Relaxed crystal structures

Y7AlW8O32 (Fmmm), relaxed in r2SCAN+U:
{"group": "Fmmm", "cell": {"a": 13.399, "b": 13.813, "c": 13.122}, "sites": [["Al", "4a", 0, 0, 0], ["Y", "4b", 0, 0, 0.5], ["Y", "8i", 0, 0, 0.2436], ["Y", "8e", 0.25, 0.25, 0], ["Y", "8f", 0.25, 0.25, 0.25], ["W", "16n", 0.2473, 0, 0.1236], ["W", "16m", 0, 0.2419, 0.1242], ["O", "16n", 0.1043, 0, 0.1079], ["O", "16n", 0.1113, 0, 0.3732], ["O", "32p", 0.14, 0.243, 0.125], ["O", "8h", 0, 0.145, 0], ["O", "8h", 0, 0.1685, 0.5], ["O", "16m", 0, 0.1617, 0.2559], ["O", "16o", 0.2548, 0.0886, 0], ["O", "16k", 0.25, 0.0877, 0.25]]}

Y7HfW7SiO32 (P1), relaxed in r2SCAN+U:
{"group": "P1", "cell": {"a": 9.511, "b": 9.296, "c": 9.497, "alpha": 61.16, "beta": 58.5, "gamma": 60.76}, "sites": [["Si", "1a", 0.0041, -0.0059, -0.0038], ["Y", "1a", 0.5243, 0.4752, 0.4791], ["Y", "1a", 0.2276, 0.2643, 0.7748], ["Y", "1a", 0.7382, 0.7723, 0.2667], ["Y", "1a", 0.976, 0.029, 0.5215], ["Y", "1a", 0.4777, 0.5229, 0.0258], ["Y", "1a", 0.2761, 0.2254, 0.2252], ["Y", "1a", 0.7729, 0.7249, 0.7274], ["W", "1a", 0.878, 0.3715, 0.1221], ["W", "1a", 0.629, 0.1221, 0.3714], ["W", "1a", 0.37, 0.8726, 0.6299], ["W", "1a", 0.1277, 0.6298, 0.8728], ["Hf", "1a", 0.3575, 0.8841, 0.1164], ["W", "1a", 0.1136, 0.6299, 0.371], ["W", "1a", 0.8858, 0.3604, 0.639], ["W", "1a", 0.635, 0.1053, 0.8929], ["O", "1a", -0.0038, 0.1963, 1.0027], ["O", "1a", 0.8044, 1.0043, 0.1949], ["O", "1a", 0.2078, 0.0096, 0.7914], ["O", "1a", 0.9909, 0.7913, 0.0091], ["O", "1a", 0.2846, 0.4955, 0.7195], ["O", "1a", 0.5009, 0.7201, 0.4946], ["O", "1a", 0.4709, 0.2416, 0.5347], ["O", "1a", 0.7538, 0.5337, 0.2429], ["O", "1a", 0.1975, 0.0198, 0.2835], ["O", "1a", 0.9875, 0.8001, 0.4799], ["O", "1a", 0.7365, 0.4769, 0.8029], ["O", "1a", 0.515, 0.2752, 0.003], ["O", "1a", 0.5296, 0.7545, 0.9427], ["O", "1a", 0.2255, 0.4893, 0.2294], ["O", "1a", 0.0587, 0.2326, 0.487], ["O", "1a", 0.7659, 0.9489, 0.7653], ["O", "1a", 0.14, 0.861, 0.1198], ["O", "1a", 0.8762, 0.1192, 0.8582], ["O", "1a", 0.7063, 0.2969, 0.6511], ["O", "1a", 0.3472, 0.6412, 0.3094], ["O", "1a", 0.4075, 0.1151, 0.916], ["O", "1a", 0.8831, 0.5877, 0.4469], ["O", "1a", 0.0861, 0.4401, 0.5923], ["O", "1a", 0.5679, 0.9209, 0.1147], ["O", "1a", 0.8191, 0.1842, 0.3529], ["O", "1a", 0.6462, 0.3504, 0.182], ["O", "1a", 0.3394, 0.6638, 0.8378], ["O", "1a", 0.1585, 0.8386, 0.6649], ["O", "1a", 0.1014, 0.3968, 0.0707], ["O", "1a", 0.6066, 0.8943, 0.5645], ["O", "1a", 0.9336, 0.5678, 0.8955], ["O", "1a", 0.4308, 0.0729, 0.3975]]}

Y7HfGeW7O32 (P1), relaxed in r2SCAN+U:
{"group": "P1", "cell": {"a": 9.546, "b": 9.345, "c": 9.56, "alpha": 60.82, "beta": 58.51, "gamma": 60.77}, "sites": [["Ge", "1a", 0.007, -0.0087, -0.0061], ["Y", "1a", 0.5242, 0.4749, 0.481], ["Y", "1a", 0.2293, 0.2629, 0.7721], ["Y", "1a", 0.7395, 0.77, 0.2645], ["Y", "1a", 0.9798, 0.0252, 0.5196], ["Y", "1a", 0.4801, 0.5209, 0.0231], ["Y", "1a", 0.2748, 0.2267, 0.2274], ["Y", "1a", 0.7719, 0.7263, 0.73], ["W", "1a", 0.8774, 0.3722, 0.1241], ["W", "1a", 0.6275, 0.1227, 0.3736], ["W", "1a", 0.3735, 0.8702, 0.6278], ["W", "1a", 0.1297, 0.6262, 0.8718], ["Hf", "1a", 0.365, 0.8809, 0.1191], ["W", "1a", 0.1168, 0.6298, 0.3709], ["W", "1a", 0.8847, 0.3648, 0.6342], ["W", "1a", 0.6327, 0.1099, 0.8883], ["O", "1a", -0.0015, 0.2025, 1.0029], ["O", "1a", 0.7975, 1.0019, 0.2038], ["O", "1a", 0.2176, 0.0118, 0.7831], ["O", "1a", 0.9882, 0.7812, 0.0127], ["O", "1a", 0.2846, 0.4935, 0.7208], ["O", "1a", 0.5029, 0.7196, 0.4943], ["O", "1a", 0.471, 0.2435, 0.5333], ["O", "1a", 0.7514, 0.5334, 0.2439], ["O", "1a", 0.2013, 0.0187, 0.2828], ["O", "1a", 0.9892, 0.7957, 0.4838], ["O", "1a", 0.7347, 0.4813, 0.7965], ["O", "1a", 0.5125, 0.2749, 0.0025], ["O", "1a", 0.5329, 0.7491, 0.949], ["O", "1a", 0.2325, 0.4849, 0.2347], ["O", "1a", 0.0526, 0.2354, 0.4846], ["O", "1a", 0.7634, 0.9544, 0.7616], ["O", "1a", 0.1485, 0.8503, 0.1269], ["O", "1a", 0.8715, 0.1251, 0.8502], ["O", "1a", 0.6999, 0.3042, 0.6506], ["O", "1a", 0.3473, 0.6418, 0.3164], ["O", "1a", 0.4075, 0.1135, 0.9147], ["O", "1a", 0.8874, 0.5898, 0.4408], ["O", "1a", 0.0844, 0.4376, 0.5934], ["O", "1a", 0.5713, 0.922, 0.1115], ["O", "1a", 0.8193, 0.1829, 0.3536], ["O", "1a", 0.6482, 0.3489, 0.1805], ["O", "1a", 0.3385, 0.6638, 0.8389], ["O", "1a", 0.159, 0.8386, 0.6664], ["O", "1a", 0.0996, 0.3992, 0.0742], ["O", "1a", 0.6039, 0.8953, 0.5691], ["O", "1a", 0.9333, 0.5686, 0.8966], ["O", "1a", 0.429, 0.0732, 0.4]]}

Y7GeW8O32 (P1), relaxed in r2SCAN+U:
{"group": "P1", "cell": {"a": 9.564, "b": 9.324, "c": 9.528, "alpha": 60.75, "beta": 58.44, "gamma": 60.48}, "sites": [["Ge", "1a", 0.0085, 0.9897, 0.9945], ["Y", "1a", 0.5237, 0.4758, 0.4763], ["Y", "1a", 0.2278, 0.2626, 0.7753], ["Y", "1a", 0.7356, 0.7727, 0.2655], ["Y", "1a", 0.9796, 0.0258, 0.5201], ["Y", "1a", 0.4761, 0.5264, 0.0268], ["Y", "1a", 0.2787, 0.2228, 0.2241], ["Y", "1a", 0.7733, 0.7255, 0.7293], ["W", "1a", 0.8774, 0.372, 0.1246], ["W", "1a", 0.6272, 0.1225, 0.3746], ["W", "1a", 0.3735, 0.8695, 0.6283], ["W", "1a", 0.1303, 0.6255, 0.8718], ["W", "1a", 0.3672, 0.8864, 0.114], ["W", "1a", 0.1163, 0.6329, 0.3668], ["W", "1a", 0.886, 0.3672, 0.6323], ["W", "1a", 0.6358, 0.1131, 0.8869], ["O", "1a", 0.9967, 0.2011, 0.0043], ["O", "1a", 0.7984, 0.002, 0.2037], ["O", "1a", 0.2169, 0.0117, 0.7839], ["O", "1a", 0.9877, 0.7805, 0.0143], ["O", "1a", 0.2858, 0.4935, 0.7189], ["O", "1a", 0.5017, 0.7181, 0.4951], ["O", "1a", 0.4695, 0.2422, 0.5364], ["O", "1a", 0.753, 0.5343, 0.2437], ["O", "1a", 0.204, 0.0122, 0.2825], ["O", "1a", 0.9911, 0.7948, 0.4861], ["O", "1a", 0.7318, 0.4826, 0.7972], ["O", "1a", 0.5126, 0.28, 0.0007], ["O", "1a", 0.5329, 0.7551, 0.9486], ["O", "1a", 0.2336, 0.4786, 0.2386], ["O", "1a", 0.0532, 0.2364, 0.4816], ["O", "1a", 0.7613, 0.9566, 0.76], ["O", "1a", 0.1511, 0.8438, 0.129], ["O", "1a", 0.8723, 0.1251, 0.8491], ["O", "1a", 0.7013, 0.3061, 0.6478], ["O", "1a", 0.3474, 0.6484, 0.3036], ["O", "1a", 0.4062, 0.1138, 0.9214], ["O", "1a", 0.8871, 0.593, 0.4392], ["O", "1a", 0.0827, 0.4381, 0.5949], ["O", "1a", 0.569, 0.9273, 0.11], ["O", "1a", 0.8182, 0.1826, 0.355], ["O", "1a", 0.6458, 0.3516, 0.1835], ["O", "1a", 0.3376, 0.6632, 0.8404], ["O", "1a", 0.1587, 0.8388, 0.6672], ["O", "1a", 0.1009, 0.3963, 0.0734], ["O", "1a", 0.6042, 0.8937, 0.5688], ["O", "1a", 0.9345, 0.5678, 0.8963], ["O", "1a", 0.4307, 0.0722, 0.399]]}

Y7TiGeW7O32 (P1), relaxed in r2SCAN+U:
{"group": "P1", "cell": {"a": 9.513, "b": 9.287, "c": 9.488, "alpha": 61.36, "beta": 58.46, "gamma": 60.8}, "sites": [["Ge", "1a", 0.008, 0.9964, 0.9938], ["Y", "1a", 0.5298, 0.4728, 0.4704], ["Y", "1a", 0.2213, 0.2683, 0.7804], ["Y", "1a", 0.7378, 0.7686, 0.2645], ["Y", "1a", 0.9731, 0.0271, 0.5269], ["Y", "1a", 0.4746, 0.5252, 0.0294], ["Y", "1a", 0.276, 0.2242, 0.2244], ["Y", "1a", 0.7774, 0.7226, 0.7247], ["Ti", "1a", 0.881, 0.3684, 0.133], ["W", "1a", 0.6271, 0.127, 0.3717], ["W", "1a", 0.3752, 0.8686, 0.6286], ["W", "1a", 0.1264, 0.6264, 0.8715], ["W", "1a", 0.3653, 0.8862, 0.115], ["W", "1a", 0.1177, 0.631, 0.3696], ["W", "1a", 0.8829, 0.3677, 0.6334], ["W", "1a", 0.635, 0.1138, 0.8874], ["O", "1a", 0.9955, 0.2, -0.0023], ["O", "1a", 0.8026, -0.0033, 0.2078], ["O", "1a", 0.2136, 0.0162, 0.78], ["O", "1a", 0.9931, 0.7829, 0.0161], ["O", "1a", 0.2939, 0.4899, 0.7244], ["O", "1a", 0.4958, 0.7232, 0.4887], ["O", "1a", 0.4747, 0.2338, 0.5462], ["O", "1a", 0.7484, 0.541, 0.2397], ["O", "1a", 0.2149, -0.0045, 0.2873], ["O", "1a", 0.9882, 0.801, 0.4812], ["O", "1a", 0.7323, 0.4789, 0.8038], ["O", "1a", 0.505, 0.285, -0.0023], ["O", "1a", 0.5328, 0.7572, 0.9611], ["O", "1a", 0.2269, 0.4833, 0.2347], ["O", "1a", 0.0548, 0.2348, 0.4832], ["O", "1a", 0.7493, 0.961, 0.7572], ["O", "1a", 0.1634, 0.8467, 0.1261], ["O", "1a", 0.8655, 0.1237, 0.848], ["O", "1a", 0.7022, 0.305, 0.6474], ["O", "1a", 0.3473, 0.6455, 0.3057], ["O", "1a", 0.3967, 0.1085, 0.9311], ["O", "1a", 0.8821, 0.5929, 0.4467], ["O", "1a", 0.0828, 0.4428, 0.5932], ["O", "1a", 0.5658, 0.9296, 0.11], ["O", "1a", 0.8263, 0.1894, 0.3489], ["O", "1a", 0.6349, 0.349, 0.1915], ["O", "1a", 0.3435, 0.6697, 0.8371], ["O", "1a", 0.1524, 0.8355, 0.6709], ["O", "1a", 0.0968, 0.3885, 0.0774], ["O", "1a", 0.5994, 0.8898, 0.5752], ["O", "1a", 0.9372, 0.5779, 0.8887], ["O", "1a", 0.4336, 0.0773, 0.3936]]}

Y7TiGeW7O32 (P1), relaxed in r2SCAN+U:
{"group": "P1", "cell": {"a": 9.67, "b": 9.288, "c": 9.46, "alpha": 60.65, "beta": 58.1, "gamma": 60.38}, "sites": [["Ge", "1a", 0.0058, 0.9898, 0.9947], ["Y", "1a", 0.5235, 0.4739, 0.4761], ["Y", "1a", 0.2293, 0.2591, 0.7833], ["Y", "1a", 0.7371, 0.7696, 0.2735], ["Y", "1a", 0.9856, 0.0213, 0.5134], ["Y", "1a", 0.4754, 0.5313, 0.0272], ["Y", "1a", 0.281, 0.2214, 0.2171], ["Y", "1a", 0.7674, 0.7321, 0.7315], ["W", "1a", 0.8758, 0.3724, 0.1254], ["W", "1a", 0.6247, 0.1236, 0.374], ["W", "1a", 0.3714, 0.8705, 0.6285], ["W", "1a", 0.1283, 0.6267, 0.8711], ["Ti", "1a", 0.3932, 0.8722, 0.1261], ["W", "1a", 0.1167, 0.6373, 0.3605], ["W", "1a", 0.8956, 0.3628, 0.6355], ["W", "1a", 0.6341, 0.1213, 0.8794], ["O", "1a", 0.9976, 0.1964, 0.0099], ["O", "1a", 0.7895, 0.0106, 0.1957], ["O", "1a", 0.2199, 0.0065, 0.7907], ["O", "1a", 0.9791, 0.7858, 0.0091], ["O", "1a", 0.2751, 0.5039, 0.7077], ["O", "1a", 0.5071, 0.7089, 0.5035], ["O", "1a", 0.4632, 0.244, 0.5358], ["O", "1a", 0.7637, 0.5231, 0.2571], ["O", "1a", 0.2075, 0.0112, 0.2638], ["O", "1a", 1.0055, 0.7757, 0.5045], ["O", "1a", 0.7226, 0.4949, 0.7865], ["O", "1a", 0.5286, 0.2647, 0.0181], ["O", "1a", 0.5135, 0.7771, 0.9421], ["O", "1a", 0.2469, 0.4659, 0.2485], ["O", "1a", 0.0394, 0.249, 0.4647], ["O", "1a", 0.774, 0.9496, 0.7671], ["O", "1a", 0.1334, 0.8366, 0.139], ["O", "1a", 0.8831, 0.1332, 0.8387], ["O", "1a", 0.6941, 0.3048, 0.655], ["O", "1a", 0.3594, 0.6534, 0.2945], ["O", "1a", 0.4147, 0.1252, 0.9172], ["O", "1a", 0.8993, 0.6, 0.4327], ["O", "1a", 0.0821, 0.4217, 0.6038], ["O", "1a", 0.5672, 0.9115, 0.1203], ["O", "1a", 0.8118, 0.1721, 0.3624], ["O", "1a", 0.6487, 0.3621, 0.1815], ["O", "1a", 0.328, 0.656, 0.8499], ["O", "1a", 0.1653, 0.8462, 0.6594], ["O", "1a", 0.1069, 0.3974, 0.0636], ["O", "1a", 0.6109, 0.8944, 0.5595], ["O", "1a", 0.9239, 0.5663, 0.9032], ["O", "1a", 0.4224, 0.0684, 0.4048]]}

Y7TiW7SiO32 (P1), relaxed in r2SCAN+U:
{"group": "P1", "cell": {"a": 9.7, "b": 9.239, "c": 9.379, "alpha": 60.69, "beta": 57.94, "gamma": 60.4}, "sites": [["Si", "1a", 0, 0.9921, 0.9989], ["Y", "1a", 0.5205, 0.4749, 0.4752], ["Y", "1a", 0.2295, 0.255, 0.7899], ["Y", "1a", 0.7386, 0.7673, 0.2794], ["Y", "1a", 0.9854, 0.0235, 0.51], ["Y", "1a", 0.4745, 0.5349, 0.0272], ["Y", "1a", 0.2819, 0.2235, 0.2126], ["Y", "1a", 0.7676, 0.7338, 0.727], ["W", "1a", 0.8748, 0.3706, 0.1253], ["W", "1a", 0.6233, 0.1234, 0.3717], ["W", "1a", 0.3656, 0.8724, 0.6319], ["W", "1a", 0.1235, 0.6301, 0.8719], ["Ti", "1a", 0.4008, 0.8745, 0.1222], ["W", "1a", 0.1149, 0.6415, 0.3567], ["W", "1a", 0.9009, 0.3577, 0.6407], ["W", "1a", 0.6403, 0.1223, 0.8794], ["O", "1a", 0.9932, 0.1903, 0.0104], ["O", "1a", 0.7926, 0.0133, 0.1875], ["O", "1a", 0.2062, 0.0018, 0.8029], ["O", "1a", 0.9808, 0.7952, 0.0052], ["O", "1a", 0.2716, 0.5049, 0.7072], ["O", "1a", 0.5019, 0.7118, 0.502], ["O", "1a", 0.4662, 0.2372, 0.5422], ["O", "1a", 0.7654, 0.5198, 0.2602], ["O", "1a", 0.21, 0.0106, 0.2601], ["O", "1a", 1.0092, 0.7738, 0.5068], ["O", "1a", 0.7252, 0.492, 0.7913], ["O", "1a", 0.5324, 0.2638, 0.0226], ["O", "1a", 0.509, 0.7867, 0.9333], ["O", "1a", 0.243, 0.4702, 0.2431], ["O", "1a", 0.0414, 0.2484, 0.4645], ["O", "1a", 0.776, 0.9493, 0.7666], ["O", "1a", 0.1135, 0.8453, 0.1399], ["O", "1a", 0.8878, 0.128, 0.8463], ["O", "1a", 0.6971, 0.3054, 0.6538], ["O", "1a", 0.3601, 0.6549, 0.2856], ["O", "1a", 0.4185, 0.1286, 0.9201], ["O", "1a", 0.8987, 0.599, 0.4389], ["O", "1a", 0.0868, 0.4181, 0.6045], ["O", "1a", 0.5735, 0.908, 0.121], ["O", "1a", 0.8114, 0.1685, 0.3619], ["O", "1a", 0.645, 0.3648, 0.1849], ["O", "1a", 0.3262, 0.6538, 0.8507], ["O", "1a", 0.1645, 0.8464, 0.6572], ["O", "1a", 0.1055, 0.3934, 0.0609], ["O", "1a", 0.6132, 0.8898, 0.5522], ["O", "1a", 0.9199, 0.5686, 0.904], ["O", "1a", 0.4172, 0.073, 0.4068]]}

Y7GeVW7O32 (P1), relaxed in r2SCAN+U:
{"group": "P1", "cell": {"a": 9.652, "b": 9.273, "c": 9.432, "alpha": 60.73, "beta": 58.15, "gamma": 60.4}, "sites": [["Ge", "1a", 0.0053, 0.99, 0.9936], ["Y", "1a", 0.517, 0.4815, 0.4665], ["Y", "1a", 0.2288, 0.2593, 0.7832], ["Y", "1a", 0.7354, 0.7703, 0.2719], ["Y", "1a", 0.9822, 0.0222, 0.5178], ["Y", "1a", 0.4724, 0.5327, 0.0319], ["Y", "1a", 0.2839, 0.2177, 0.2163], ["Y", "1a", 0.7697, 0.7292, 0.7306], ["W", "1a", 0.8769, 0.3709, 0.1263], ["W", "1a", 0.6257, 0.1218, 0.3756], ["W", "1a", 0.3716, 0.8695, 0.6288], ["W", "1a", 0.1289, 0.6254, 0.8716], ["V", "1a", 0.3888, 0.8832, 0.1165], ["W", "1a", 0.1181, 0.6383, 0.3589], ["W", "1a", 0.8936, 0.3653, 0.633], ["W", "1a", 0.6349, 0.1212, 0.8809], ["O", "1a", 0.9955, 0.1976, 0.0078], ["O", "1a", 0.789, 0.0103, 0.1961], ["O", "1a", 0.2189, 0.0078, 0.7891], ["O", "1a", 0.9792, 0.7842, 0.0098], ["O", "1a", 0.2764, 0.5028, 0.7076], ["O", "1a", 0.5055, 0.7097, 0.5019], ["O", "1a", 0.4658, 0.2413, 0.5391], ["O", "1a", 0.7646, 0.5222, 0.2574], ["O", "1a", 0.211, 0.0029, 0.2638], ["O", "1a", 0.0022, 0.7793, 0.5024], ["O", "1a", 0.7231, 0.4916, 0.7917], ["O", "1a", 0.5275, 0.2687, 0.0166], ["O", "1a", 0.5111, 0.7812, 0.9459], ["O", "1a", 0.241, 0.4674, 0.2455], ["O", "1a", 0.0436, 0.2459, 0.4656], ["O", "1a", 0.7705, 0.9496, 0.7671], ["O", "1a", 0.1345, 0.8381, 0.1363], ["O", "1a", 0.8817, 0.1308, 0.8388], ["O", "1a", 0.697, 0.3038, 0.6526], ["O", "1a", 0.3554, 0.652, 0.2919], ["O", "1a", 0.4121, 0.1241, 0.9226], ["O", "1a", 0.8952, 0.6001, 0.4354], ["O", "1a", 0.0821, 0.4246, 0.602], ["O", "1a", 0.5652, 0.9171, 0.1184], ["O", "1a", 0.8167, 0.1691, 0.3595], ["O", "1a", 0.6455, 0.3627, 0.1869], ["O", "1a", 0.3291, 0.6567, 0.8498], ["O", "1a", 0.1644, 0.8442, 0.6603], ["O", "1a", 0.1079, 0.3934, 0.0638], ["O", "1a", 0.609, 0.893, 0.563], ["O", "1a", 0.9248, 0.5666, 0.9033], ["O", "1a", 0.424, 0.0686, 0.4041]]}

Y7TiGeW7O32 (P1), relaxed in HSE06:
{"group": "P1", "cell": {"a": 9.674, "b": 9.271, "c": 9.468, "alpha": 60.52, "beta": 57.95, "gamma": 60.37}, "sites": [["Ge", "1a", 0.0048, 0.9914, 0.9947], ["Y", "1a", 0.5184, 0.4802, 0.4756], ["Y", "1a", 0.2306, 0.2576, 0.7799], ["Y", "1a", 0.7407, 0.7685, 0.2687], ["Y", "1a", 0.9923, 0.0159, 0.5072], ["Y", "1a", 0.4787, 0.5293, 0.0252], ["Y", "1a", 0.2788, 0.2245, 0.221], ["Y", "1a", 0.7655, 0.7354, 0.7349], ["W", "1a", 0.8757, 0.373, 0.1251], ["W", "1a", 0.627, 0.1232, 0.3748], ["W", "1a", 0.3716, 0.8714, 0.6273], ["W", "1a", 0.1305, 0.6257, 0.8718], ["Ti", "1a", 0.398, 0.8707, 0.1262], ["W", "1a", 0.1135, 0.6384, 0.3589], ["W", "1a", 0.895, 0.3603, 0.6388], ["W", "1a", 0.6324, 0.1276, 0.8733], ["O", "1a", 1.0007, 0.1956, 0.0109], ["O", "1a", 0.7868, 0.0118, 0.1956], ["O", "1a", 0.2205, 0.004, 0.7929], ["O", "1a", 0.9795, 0.7881, 0.005], ["O", "1a", 0.2707, 0.5059, 0.7076], ["O", "1a", 0.5106, 0.71, 0.5045], ["O", "1a", 0.4626, 0.2501, 0.5291], ["O", "1a", 0.7641, 0.519, 0.26], ["O", "1a", 0.2121, 0.0143, 0.258], ["O", "1a", 0.0078, 0.7692, 0.508], ["O", "1a", 0.7224, 0.4999, 0.7813], ["O", "1a", 0.5268, 0.2633, 0.0188], ["O", "1a", 0.5126, 0.7763, 0.9439], ["O", "1a", 0.2517, 0.465, 0.2511], ["O", "1a", 0.0328, 0.2489, 0.4672], ["O", "1a", 0.7773, 0.9549, 0.7634], ["O", "1a", 0.1263, 0.8349, 0.1437], ["O", "1a", 0.8827, 0.1381, 0.8394], ["O", "1a", 0.6844, 0.3126, 0.6558], ["O", "1a", 0.3596, 0.6577, 0.2942], ["O", "1a", 0.4199, 0.1264, 0.9088], ["O", "1a", 0.9023, 0.5997, 0.4285], ["O", "1a", 0.0795, 0.4178, 0.605], ["O", "1a", 0.5699, 0.9088, 0.1185], ["O", "1a", 0.813, 0.1678, 0.3622], ["O", "1a", 0.6536, 0.3622, 0.1775], ["O", "1a", 0.3269, 0.654, 0.8513], ["O", "1a", 0.1692, 0.8472, 0.6568], ["O", "1a", 0.1066, 0.4016, 0.0637], ["O", "1a", 0.6098, 0.8996, 0.5611], ["O", "1a", 0.9225, 0.5653, 0.9069], ["O", "1a", 0.4209, 0.0675, 0.4089]]}

YWO4 (Cmmm), relaxed in HSE06:
{"group": "Cmmm", "cell": {"a": 6.774, "b": 6.964, "c": 3.293}, "sites": [["Y", "2a", 0, 0, 0], ["W", "2c", 0.5, 0, 0.5], ["O", "4h", 0.2223, 0, 0.5], ["O", "4i", 0, 0.3251, 0]]}

Y7TiGeW7O32 (P1), relaxed in r2SCAN+U:
{"group": "P1", "cell": {"a": 9.544, "b": 9.302, "c": 9.39, "alpha": 62.17, "beta": 58.71, "gamma": 61.35}, "sites": [["Ti", "1a", 0.0158, 0.9919, 0.9997], ["Y", "1a", 0.5287, 0.4751, 0.4705], ["Y", "1a", 0.2188, 0.2711, 0.7888], ["Y", "1a", 0.7498, 0.7586, 0.2551], ["Y", "1a", 0.978, 0.0203, 0.5335], ["Y", "1a", 0.4784, 0.5213, 0.0322], ["Y", "1a", 0.2652, 0.234, 0.2143], ["Y", "1a", 0.7715, 0.7276, 0.7173], ["Ge", "1a", 0.8718, 0.3455, 0.154], ["W", "1a", 0.6191, 0.1259, 0.3765], ["W", "1a", 0.3771, 0.8696, 0.6262], ["W", "1a", 0.1259, 0.6303, 0.8661], ["W", "1a", 0.3723, 0.8824, 0.1188], ["W", "1a", 0.1211, 0.6233, 0.3768], ["W", "1a", 0.8772, 0.3683, 0.6339], ["W", "1a", 0.635, 0.116, 0.8837], ["O", "1a", 0.9819, 0.2095, 0.003], ["O", "1a", 0.7953, 0.996, 0.2114], ["O", "1a", 0.216, 0.0241, 0.777], ["O", "1a", 0.9989, 0.7748, 0.0198], ["O", "1a", 0.2992, 0.4886, 0.7253], ["O", "1a", 0.4994, 0.7305, 0.4789], ["O", "1a", 0.4726, 0.2387, 0.5481], ["O", "1a", 0.7577, 0.5272, 0.2393], ["O", "1a", 0.2241, 0.988, 0.2957], ["O", "1a", 0.9941, 0.7975, 0.4811], ["O", "1a", 0.7387, 0.4751, 0.8096], ["O", "1a", 0.5049, 0.2827, 1.0023], ["O", "1a", 0.5321, 0.7567, 0.9601], ["O", "1a", 0.2229, 0.4903, 0.2265], ["O", "1a", 0.045, 0.2451, 0.4725], ["O", "1a", 0.7335, 0.9777, 0.7421], ["O", "1a", 0.1676, 0.8512, 0.1276], ["O", "1a", 0.8647, 0.1241, 0.8324], ["O", "1a", 0.6908, 0.3186, 0.6491], ["O", "1a", 0.351, 0.6395, 0.3065], ["O", "1a", 0.3894, 0.1078, 0.9439], ["O", "1a", 0.8787, 0.5979, 0.4544], ["O", "1a", 0.0877, 0.4365, 0.593], ["O", "1a", 0.579, 0.9247, 0.1012], ["O", "1a", 0.8298, 0.1743, 0.3572], ["O", "1a", 0.6453, 0.3474, 0.1918], ["O", "1a", 0.3539, 0.676, 0.8332], ["O", "1a", 0.1581, 0.8346, 0.6704], ["O", "1a", 0.085, 0.3809, 0.0646], ["O", "1a", 0.5946, 0.8998, 0.5721], ["O", "1a", 0.94, 0.6208, 0.859], ["O", "1a", 0.4254, 0.0872, 0.3918]]}

Y7GeW8O32 (P1), relaxed in r2SCAN+U:
{"group": "P1", "cell": {"a": 9.708, "b": 9.349, "c": 9.521, "alpha": 60.73, "beta": 58.1, "gamma": 60.3}, "sites": [["W", "1a", 0.0118, 0.9834, 0.9999], ["Y", "1a", 0.5302, 0.4648, 0.4891], ["Y", "1a", 0.2385, 0.2491, 0.7845], ["Y", "1a", 0.7455, 0.762, 0.2713], ["Y", "1a", 1.0042, 0.0042, 0.5016], ["Y", "1a", 0.4863, 0.5203, 0.0217], ["Y", "1a", 0.2923, 0.2131, 0.2114], ["Y", "1a", 0.7651, 0.7356, 0.7407], ["W", "1a", 0.877, 0.3721, 0.1282], ["W", "1a", 0.6263, 0.1202, 0.3792], ["W", "1a", 0.3792, 0.8658, 0.6254], ["W", "1a", 0.1351, 0.6183, 0.8714], ["Ge", "1a", 0.411, 0.8427, 0.147], ["W", "1a", 0.1289, 0.6143, 0.3718], ["W", "1a", 0.9007, 0.3584, 0.6294], ["W", "1a", 0.6424, 0.1205, 0.8738], ["O", "1a", 1.0061, 0.1943, 0.0158], ["O", "1a", 0.7861, 0.0052, 0.2063], ["O", "1a", 0.2421, -0.002, 0.7833], ["O", "1a", 0.9796, 0.774, 0.0076], ["O", "1a", 0.2736, 0.5, 0.7069], ["O", "1a", 0.5193, 0.702, 0.5029], ["O", "1a", 0.4644, 0.2466, 0.5325], ["O", "1a", 0.7643, 0.5177, 0.2625], ["O", "1a", 0.2288, -0.0058, 0.2499], ["O", "1a", 0.0081, 0.7601, 0.511], ["O", "1a", 0.7333, 0.4967, 0.7785], ["O", "1a", 0.5385, 0.257, 0.02], ["O", "1a", 0.511, 0.7723, 0.9631], ["O", "1a", 0.2657, 0.4509, 0.2509], ["O", "1a", 0.0437, 0.2374, 0.464], ["O", "1a", 0.7853, 0.954, 0.7561], ["O", "1a", 0.1335, 0.809, 0.1548], ["O", "1a", 0.886, 0.1358, 0.833], ["O", "1a", 0.6939, 0.3099, 0.6578], ["O", "1a", 0.3697, 0.6425, 0.3095], ["O", "1a", 0.4266, 0.142, 0.9013], ["O", "1a", 0.9152, 0.5873, 0.4244], ["O", "1a", 0.0911, 0.4055, 0.6048], ["O", "1a", 0.5753, 0.9068, 0.1169], ["O", "1a", 0.8155, 0.1672, 0.366], ["O", "1a", 0.658, 0.355, 0.1775], ["O", "1a", 0.3333, 0.6482, 0.8508], ["O", "1a", 0.1728, 0.8415, 0.658], ["O", "1a", 0.1116, 0.3947, 0.0659], ["O", "1a", 0.6127, 0.8937, 0.5669], ["O", "1a", 0.9237, 0.563, 0.9082], ["O", "1a", 0.4281, 0.0609, 0.4052]]}

Y7AlW8O32 (Fmm2), relaxed in r2SCAN+U:
{"group": "Fmm2", "cell": {"a": 13.179, "b": 13.796, "c": 13.113}, "sites": [["Y", "4a", 0, 0, 0.99], ["Y", "8b", 0.25, 0.25, 0.2344], ["Y", "8c", 0, 0.2502, 0.2885], ["Y", "8d", 0.2446, 0, 0.5282], ["Al", "4a", 0, 0, 0.5045], ["W", "8d", 0.1223, 0, 0.2623], ["W", "8d", 0.1246, 0, 0.7585], ["W", "16e", 0.1246, 0.2412, 0.5115], ["O", "8c", 0, 0.0871, 0.7784], ["O", "8c", 0, 0.089, 0.2634], ["O", "8c", 0, 0.1464, 0.4975], ["O", "8c", 0, 0.1722, 0.9876], ["O", "8d", 0.0994, 0, 0.6149], ["O", "8d", 0.1144, 0, 0.4084], ["O", "8d", 0.112, 0, 0.1183], ["O", "8d", 0.1428, 0, 0.9009], ["O", "16e", 0.1051, 0.2434, 0.6526], ["O", "16e", 0.1451, 0.2408, 0.3701], ["O", "16e", 0.2441, 0.1628, 0.0305], ["O", "16e", 0.2498, 0.0868, 0.7468]]}
